Relaxed point defects in SnRa2O4 (I4/mmm)

Each is one defect in a periodic cell, named by the atoms that it adds and removes. Nearby atoms may have rearranged, and its site needn't be the most stable one. Unless it was free, the lattice is the bulk crystal's, which may come from another functional.

Sn in place of one O atom (O35Ra18Sn10, charge +4), loosely relaxed in r2SCAN:
63
Lattice="-6.3236 -6.3236 -6.8681 -6.3236 6.3236 -6.8681 6.3236 -6.3236 -6.8681" pbc="T T T"
O -4.198 -4.185 -15.854
Ra -2.148 -10.439 -15.818
Ra -2.106 -6.341 -15.791
Ra -10.458 -2.116 -15.755
Ra -2.128 -2.139 -15.751
Ra -6.26 -2.079 -15.727
O -4.204 -6.342 -13.858
O -2.09 -8.398 -13.799
Sn -4.237 -4.254 -13.819
O -2.095 -4.309 -13.751
Sn -8.432 -4.19 -13.755
O -6.323 -4.194 -13.803
O -8.389 -2.085 -13.751
O -4.111 -2.124 -13.675
O -10.541 -0.039 -13.718
Sn -8.36 -0.002 -13.714
O -6.208 -0.011 -13.558
O -0.314 -1.634 -13.141
Sn -1.486 -0.19 -11.874
Ra -2.1 -6.4 -11.781
O -0.001 -8.386 -11.728
O -4.229 -8.331 -11.718
O -4.323 -4.397 -11.743
O 0.012 -4.281 -11.707
O -8.441 -4.168 -11.705
Ra -10.471 -2.15 -11.722
Ra -6.339 -2.183 -11.732
O -3.556 -0.201 -11.707
O -8.44 0 -11.675
Ra -2.22 -9.954 -11.614
Ra -2.33 -2.969 -11.442
O 2.099 -2.181 -8.965
O -2.024 -6.3 -8.906
O 2.182 -6.319 -8.905
O -6.268 -2.217 -8.948
O -2.108 -2.124 -8.919
Ra -4.128 -0.01 -8.882
O -2.138 2.134 -8.944
Ra 0.067 -4.259 -8.829
Ra -4.147 -4.186 -8.817
Ra -0.006 0.001 -8.753
O -6.308 2.37 -8.847
Sn -6.176 -6.215 -7.251
O -6.269 -0.02 -6.989
Sn 2.163 -6.327 -6.879
O 4.343 -6.033 -6.93
O -2.077 -4.231 -6.856
Sn -6.274 -2.097 -6.914
O -4.193 -2.12 -6.878
Sn -2.099 -2.112 -6.864
O -0.002 -2.119 -6.88
Sn 2.082 -2.099 -6.924
O -2.132 0.013 -6.897
Sn -6.307 2.008 -6.866
O -4.24 2.208 -6.862
O -6.217 -4.27 -6.769
O 2.109 -4.229 -6.734
Ra -4.175 -0.008 -4.855
Ra -0.014 0.002 -4.923
Ra -4.124 -4.149 -4.844
Ra -0.046 -4.131 -4.834
O -2.12 -2.154 -4.806
O 0.072 -0.107 -2.308

Sn in place of one O atom (O35Ra18Sn10, charge -2), loosely relaxed in r2SCAN:
63
Lattice="-6.3236 -6.3236 -6.8681 -6.3236 6.3236 -6.8681 6.3236 -6.3236 -6.8681" pbc="T T T"
Ra -2.199 -6.324 -15.789
Ra -6.337 -2.181 -15.786
O -4.183 -4.166 -15.742
Ra -2.138 -2.126 -15.732
O -2.126 -8.398 -13.733
Sn -4.218 -4.204 -13.702
O -2.126 -4.249 -13.733
O -8.41 -2.112 -13.735
O -4.263 -2.112 -13.735
O -4.183 -6.324 -13.646
O -6.337 -4.169 -13.641
O -0.013 -8.383 -11.705
Ra -2.077 -6.325 -11.731
O -0.013 -4.266 -11.704
Ra -2.244 -2.228 -11.719
Ra -6.336 -2.06 -11.732
O -8.384 0 -11.709
O -4.286 0 -11.709
O -4.255 -4.245 -11.636
Sn -0.012 0.001 -11.275
O -1.999 -6.323 -9.005
O 1.978 -6.324 -9.005
O -6.337 -1.992 -9.008
O -6.338 1.993 -9.008
Ra -4.212 -4.196 -8.865
Ra 4.185 -4.197 -8.865
Ra -0.012 -4.142 -8.918
O -2.168 -2.161 -8.875
O 2.141 -2.157 -8.875
Ra -4.152 0.001 -8.922
O -2.164 2.157 -8.875
Ra -4.212 4.196 -8.865
Ra -0.014 0.001 -8.419
O -4.118 -6.324 -7.088
O 4.093 -6.324 -7.083
O -6.336 -4.107 -7.075
O -6.336 4.107 -7.073
Sn -2.088 -6.324 -6.922
O -0.012 -6.323 -6.896
Sn 2.063 -6.324 -6.923
O -2.087 -4.212 -6.866
O 2.061 -4.212 -6.868
Sn -6.336 -2.076 -6.921
O -4.223 -2.074 -6.865
O -6.337 0 -6.894
Sn -6.336 2.076 -6.921
O -4.223 2.074 -6.867
O -0.013 -2.156 -6.774
Sn -2.132 -2.119 -6.834
Sn 2.105 -2.12 -6.834
O -2.168 0 -6.779
Sn -2.132 2.119 -6.834
Ra -0.011 -4.264 -4.864
Ra -4.105 -4.098 -4.851
Ra 4.08 -4.096 -4.853
Ra -4.275 0.001 -4.863
Ra -4.104 4.096 -4.851
O -2.097 -2.08 -4.769
O 2.069 -2.08 -4.768
Ra -0.014 -0.001 -4.772
O -2.096 2.078 -4.769
O -0.016 -0.001 -2.16
Sn -0.011 0.001 -0.134

Sn in place of one O atom (O35Ra18Sn10, charge +3, atomic moments summing to 0.7 μB), loosely relaxed in r2SCAN:
63
Lattice="-6.3236 -6.3236 -6.8681 -6.3236 6.3236 -6.8681 6.3236 -6.3236 -6.8681" pbc="T T T"
Ra -2.104 -10.474 -15.793
Ra -2.083 -6.299 -15.791
O -8.419 -4.178 -15.834
O -4.188 -4.137 -15.82
Ra -6.324 -6.308 -15.653
Ra -10.498 -2.094 -15.74
Ra -6.272 -2.076 -15.731
Ra -2.107 -2.136 -15.714
Sn -4.233 -8.398 -13.818
O -2.085 -8.379 -13.822
O -4.216 -6.318 -13.844
Sn -8.411 -4.185 -13.764
O -6.314 -4.18 -13.804
Sn -4.223 -4.218 -13.775
O -8.395 -2.072 -13.767
O 0.03 -10.563 -13.696
O -2.087 -4.316 -13.729
Sn -8.383 0.014 -13.717
O -4.118 -2.079 -13.604
O -10.544 0.003 -13.648
O -6.25 0.014 -13.632
O -0.118 -1.978 -13.445
Ra -2.087 -6.463 -11.812
Ra -6.326 -6.317 -11.754
Sn -1.788 -0.335 -11.795
Ra -2.169 -9.983 -11.656
O -4.213 -8.351 -11.735
O 0.011 -8.373 -11.732
O -4.352 -4.367 -11.715
O 0.135 -4.361 -11.703
O -8.423 -4.153 -11.704
Ra -10.446 -2.161 -11.731
Ra -6.313 -2.151 -11.728
O -8.413 0.012 -11.672
O -3.83 0.169 -11.706
Ra -2.14 -3.213 -11.282
O -6.259 -6.357 -9.051
O -6.265 -2.172 -8.966
O 2.098 -2.123 -8.994
O -2.076 -6.282 -8.918
O 2.142 -6.331 -8.934
O -2.098 -2.112 -8.892
Ra -4.146 0.005 -8.864
O -6.305 2.28 -8.91
Ra 0.098 -4.258 -8.798
Ra -4.233 -4.224 -8.79
Sn -6.222 -6.285 -7.078
O -6.267 0.009 -6.985
Sn 2.115 -6.304 -6.908
O 4.267 -6.237 -6.924
O -2.081 -4.22 -6.851
O 2.14 -4.191 -6.878
Sn -6.266 -2.073 -6.929
O -4.189 -2.123 -6.865
Sn -2.088 -2.106 -6.855
O 0.01 -2.106 -6.883
O -2.093 0.022 -6.889
Sn -6.281 2.1 -6.884
O -4.196 2.181 -6.913
Ra -4.174 0.004 -4.87
Ra -4.126 -4.124 -4.841
Ra 0 -4.144 -4.837
O -2.102 -2.145 -4.799

Sn in place of one O atom (O35Ra18Sn10, charge +1, atomic moments summing to 0.6 μB), loosely relaxed in r2SCAN:
63
Lattice="-6.3236 -6.3236 -6.8681 -6.3236 6.3236 -6.8681 6.3236 -6.3236 -6.8681" pbc="T T T"
Ra -2.086 -6.325 -15.786
O -8.438 -4.172 -15.761
O -4.234 -4.215 -15.825
Ra -2.11 -10.512 -15.733
Ra -6.278 -2.115 -15.746
Ra -2.112 -2.138 -15.735
Sn -4.231 -8.408 -13.774
O -2.116 -8.385 -13.776
O -4.191 -6.325 -13.751
O -2.116 -4.264 -13.776
Sn -4.231 -4.241 -13.771
O -8.408 -2.098 -13.754
Sn -8.434 -4.197 -13.714
O -6.328 -4.192 -13.702
O -4.191 -2.135 -13.702
Sn -4.17 -0.001 -13.641
O -2.014 0 -13.357
Ra -2.068 -6.324 -11.763
Ra -10.469 -2.175 -11.762
O -0.017 -8.439 -11.707
O -4.279 -8.328 -11.695
O -4.278 -4.32 -11.693
O -8.466 -4.17 -11.653
O -0.017 -4.211 -11.707
Ra -6.349 -2.09 -11.727
O -8.467 -0.002 -11.73
Ra -2.349 -10.111 -11.648
Ra -2.348 -2.538 -11.648
O -4.307 -0.001 -11.616
Sn -0.655 0.001 -11.545
O -1.966 -6.326 -9.003
O -6.301 -2.056 -8.974
O 2.091 -2.112 -8.959
O -6.3 2.053 -8.975
Ra -4.165 -4.159 -8.89
Ra 0.044 -4.211 -8.878
O -2.114 -2.155 -8.892
Ra -4.138 -0.002 -8.911
Ra -4.166 4.156 -8.891
O 2.308 -6.324 -8.82
Ra -0.009 -0.001 -8.553
Sn -6.14 -6.324 -7.14
O -4.098 -6.325 -7.111
O -6.269 -4.178 -7.012
O -6.272 4.177 -7.013
Sn -2.037 -6.325 -6.931
O 0.053 -6.325 -6.89
O -2.085 -4.228 -6.884
Sn -6.301 -2.09 -6.912
O -4.201 -2.103 -6.854
O -6.293 -0.001 -6.867
Sn -6.302 2.089 -6.912
O -4.201 2.102 -6.856
O 2.132 -4.191 -6.834
Sn -2.111 -2.129 -6.845
O -0.004 -2.134 -6.835
O -2.103 -0.002 -6.795
Ra -4.146 -4.152 -4.891
Ra -0.027 -4.236 -4.86
Ra -4.212 -0.001 -4.859
O -2.143 -2.157 -4.784
Ra 0.001 -0.001 -4.844
O -0.095 -0.001 -2.22

Sn in place of one O atom (O35Ra18Sn10, charge -1, atomic moments summing to 0.5 μB), loosely relaxed in r2SCAN:
63
Lattice="-6.3236 -6.3236 -6.8681 -6.3236 6.3236 -6.8681 6.3236 -6.3236 -6.8681" pbc="T T T"
Ra -2.167 -6.324 -15.779
O -4.2 -4.2 -15.753
Ra -6.337 -2.171 -15.786
Ra -2.147 -2.133 -15.742
O -2.128 -8.405 -13.738
Sn -4.22 -4.208 -13.708
O -2.128 -4.242 -13.738
O -8.415 -2.114 -13.748
O -4.257 -2.115 -13.749
O -4.187 -6.323 -13.635
O -6.337 -4.168 -13.63
O -0.012 -8.402 -11.71
Ra -2.076 -6.324 -11.729
O -0.013 -4.247 -11.709
Ra -2.257 -2.255 -11.736
Ra -6.335 -2.062 -11.731
O -8.421 0 -11.701
O -4.251 0 -11.702
O -4.235 -4.229 -11.644
Sn -0.016 -0.002 -11.299
O -2.034 -6.324 -8.986
O 2.013 -6.324 -8.987
O -6.336 -1.995 -8.999
O -6.337 1.996 -8.999
Ra -4.201 -4.19 -8.873
Ra -0.012 -4.153 -8.918
Ra 4.176 -4.191 -8.874
O -2.151 -2.126 -8.885
O 2.125 -2.125 -8.884
Ra -4.182 0 -8.911
O -2.148 2.124 -8.883
Ra -4.201 4.19 -8.873
Ra -0.014 0 -8.377
O -6.336 -4.121 -7.083
O -6.336 4.121 -7.081
O -4.145 -6.324 -7.019
O 4.121 -6.324 -7.015
Sn -2.095 -6.324 -6.91
O -0.012 -6.324 -6.881
Sn 2.071 -6.324 -6.911
O -2.091 -4.209 -6.879
O 2.066 -4.209 -6.881
Sn -6.338 -2.083 -6.92
O -4.223 -2.081 -6.87
O -6.337 0 -6.882
Sn -6.338 2.082 -6.919
O -4.223 2.081 -6.871
O -0.014 -2.156 -6.763
Sn -2.131 -2.116 -6.84
Sn 2.103 -2.116 -6.84
O -2.163 -0.001 -6.767
Sn -2.131 2.115 -6.839
Ra -0.012 -4.262 -4.863
Ra -4.088 -4.067 -4.867
Ra 4.062 -4.066 -4.868
Ra -4.275 -0.001 -4.861
Ra -4.088 4.066 -4.866
O -2.114 -2.092 -4.775
O 2.086 -2.092 -4.776
Ra -0.014 0 -4.788
O -2.114 2.09 -4.775
O -0.015 -0.002 -2.177
Sn -0.012 0 -0.17

Sn in place of one Ra atom (O36Ra17Sn10, charge +2), relaxed in r2SCAN:
63
Lattice="-6.3236 -6.3236 -6.8681 -6.3236 6.3236 -6.8681 6.3236 -6.3236 -6.8681" pbc="T T T"
Ra -2.163 -6.322 -15.81
O -4.187 -4.033 -15.818
Ra -6.271 -2.125 -15.779
Ra -2.137 -2.119 -15.733
O -4.704 -6.321 -14.244
O -8.405 -2.152 -13.912
O -2.138 -8.317 -13.758
O -2.138 -4.327 -13.758
Sn -4.236 -4.201 -13.79
O -6.362 -4.377 -13.699
O -4.259 -2.114 -13.661
Sn -4.235 0.002 -13.723
O -2.127 0.001 -13.724
Sn -8.452 -4.17 -13.632
O 0.047 -8.424 -11.718
O -4.22 -8.259 -11.748
Ra -2.061 -6.322 -11.718
O -4.22 -4.383 -11.748
O 0.048 -4.219 -11.718
Ra -6.338 -2.079 -11.725
Ra -2.041 -2.037 -11.713
O -8.43 0.003 -11.747
O -4.227 0.002 -11.657
O -0.013 0.002 -11.718
O -8.482 -4.109 -11.612
Ra -6.267 -6.321 -11.55
O -2.116 -6.321 -8.98
O 2.137 -2.286 -8.951
O -6.32 -2.094 -8.963
O -6.32 2.097 -8.963
O -6.283 -6.323 -8.91
O 2.078 -6.322 -8.92
Ra -4.272 -4.264 -8.884
Ra 0.054 -4.194 -8.912
Ra 4.187 -4.202 -8.864
Ra -4.228 0.002 -8.913
Ra -4.271 4.266 -8.883
O -1.65 -1.525 -8.846
O -1.651 1.531 -8.846
Sn -0.411 0.003 -8.067
O -2.081 -4.167 -7.044
O -4.154 -2.084 -7.02
O -4.154 2.088 -7.02
O -4.204 -6.322 -6.914
Sn -2.102 -6.321 -6.931
O -0.014 -6.322 -6.883
Sn 6.313 -6.322 -6.874
O -6.342 -4.189 -6.888
Sn -6.331 -2.086 -6.906
Sn 2.088 -2.118 -6.922
O -6.273 0.002 -6.892
Sn -6.33 2.089 -6.906
O -6.341 4.193 -6.888
O 2.065 -4.205 -6.793
Sn -2.128 -2.149 -6.764
O -0.038 -1.943 -6.831
O -1.964 0.002 -6.636
Ra -0.014 -4.24 -4.858
Ra -4.297 -4.277 -4.8
Ra 4.281 -4.282 -4.845
Ra -4.245 0.001 -4.835
Ra -4.296 4.283 -4.8
O -2.157 -2.21 -4.744

Sn in place of one Ra atom (O36Ra17Sn10, charge +1, atomic moments summing to 0.8 μB), loosely relaxed in r2SCAN:
63
Lattice="-6.3236 -6.3236 -6.8681 -6.3236 6.3236 -6.8681 6.3236 -6.3236 -6.8681" pbc="T T T"
O -4.096 -8.515 -15.802
Ra -2.157 -6.321 -15.75
O -4.095 -4.128 -15.801
Ra -6.281 -2.159 -15.768
Ra -2.115 -10.527 -15.739
Ra -2.115 -2.117 -15.739
O -6.338 -4.529 -13.893
O -8.371 -2.155 -13.861
Sn -4.198 -8.393 -13.762
Sn -4.197 -4.25 -13.761
O -2.087 -8.468 -13.68
Sn -0.002 -8.437 -13.736
O -4.057 -6.322 -13.687
O 0.001 -6.321 -13.72
O -2.087 -4.175 -13.68
Sn -0.002 -4.206 -13.736
O -4.293 -2.12 -13.733
O 0.062 -8.439 -11.672
Ra -6.255 -6.321 -11.671
Ra -2.083 -6.322 -11.728
O -8.392 -4.168 -11.65
O -4.305 -4.191 -11.694
O 0.063 -4.204 -11.672
Ra -6.323 -2.083 -11.726
Ra -2.09 -2.057 -11.745
Ra -10.616 -2.011 -11.663
O -8.429 0.002 -11.729
O -4.23 0.002 -11.684
O -0.028 0.002 -11.721
O -2.123 -6.321 -8.963
O 2.063 -6.322 -8.954
O -6.256 -6.321 -8.93
Ra -4.243 -4.231 -8.884
Ra 0.042 -4.161 -8.9
O -6.32 -2.099 -8.937
O -1.96 -1.698 -8.896
Ra -4.328 0.001 -8.891
O -1.959 1.702 -8.896
O -6.32 2.102 -8.937
Ra -4.243 4.235 -8.885
Sn -0.622 0.001 -8.392
O -2.047 -4.165 -6.992
O -0.015 -1.79 -7.025
O -4.191 -6.322 -6.891
Sn -2.093 -6.322 -6.915
O -0.014 -6.322 -6.897
Sn 2.079 -6.322 -6.887
O 4.191 -6.321 -6.891
O -6.307 -4.214 -6.892
O 2.03 -4.2 -6.866
O -4.192 -2.107 -6.915
O -4.192 2.112 -6.916
O -6.307 4.219 -6.892
Sn -2.142 -2.132 -6.804
O -2.071 0.002 -6.793
Sn -2.142 2.135 -6.804
Ra 4.233 -4.263 -4.877
Ra 0.001 -4.237 -4.858
Ra -4.292 -4.308 -4.794
O -2.068 -2.151 -4.782
O 2.018 -2.128 -4.827
Ra -4.251 0.002 -4.845
Sn -0.002 0.002 -0.015
